Trigonal Na2SrSeS from first principles

This crystal was derived from Li2SrSe2 (P-3m1; itself a constructed crystal) by replacing Li by Na, then making a 2 + 2 superlattice of Se and S (0001) planes (on the ordered crystal's own axes).

HSE06: hybrid DFT (VASP), gave the structure
r2SCAN: meta-GGA DFT (VASP), relaxed for itself

Computing times, on virtual CPUs of a shared Intel Xeon server
Method | k-points | One run
HSE06 (VASP) | 4×4×1 | not given
r2SCAN (VASP) | 6×6×2 | not given
rSCAN (GPAW) | 6×6×2 | 2.2 min on 4 CPUs
SCAN0 (VASP) | 3×3×1 | not given
One run is the wall time to compute the 10-atom cell from scratch, at fixed geometry with those k-points, plus any analysis of its bands, orbitals and charges, which differs between methods. Semilocal runs correct the energies, forces and stresses of HSE06 (VASP) for a coarse k-mesh, and a single run's time leaves them out.

The formation energy's elemental references include the S8 molecule. The HSE06 k-mesh is coarse, which can put its gap about 0.05 eV off.

The crystal is trigonal (P-3m1). Its primitive cell in JSON:
{"lattice_angstrom": [[4.5256, 0.0, 0.0], [-2.2628, 3.9193, 0.0], [0.0, 0.0, 14.7697]], "species": ["Na", "Na", "Na", "Na", "S", "S", "Se", "Se", "Sr", "Sr"], "fractional": [[0.3333, 0.6667, 0.1942], [0.3333, 0.6667, 0.6775], [0.6667, 0.3333, 0.3225], [0.6667, 0.3333, 0.8058], [0.3333, 0.6667, 0.3883], [0.6667, 0.3333, 0.6117], [0.3333, 0.6667, 0.8798], [0.6667, 0.3333, 0.1202], [0.0, 0.0, 0.0], [0.0, 0.0, 0.5]]}

At 0 K, PBEsol in the program VASP finds no imaginary vibration at the zone centre.

Property | Method and value
Band gap (eV) | HSE06 gives 3.40, r2SCAN gives 3.10
Formation energy (eV/atom) | HSE06 gives −1.592, r2SCAN gives −1.715
Volume per atom (Å³) | HSE06 gives 26.20, r2SCAN gives 26.06

In HSE06 the gap is direct in this ordered cell; the valence edge is mainly Se p; the conduction edge is mainly Na s, S s and Se s. SCAN0 typically makes a semiconductor's gap 0.7 eV too wide. The hybrid SCAN0 in the program VASP disagrees on the band gap, giving 4.40 eV.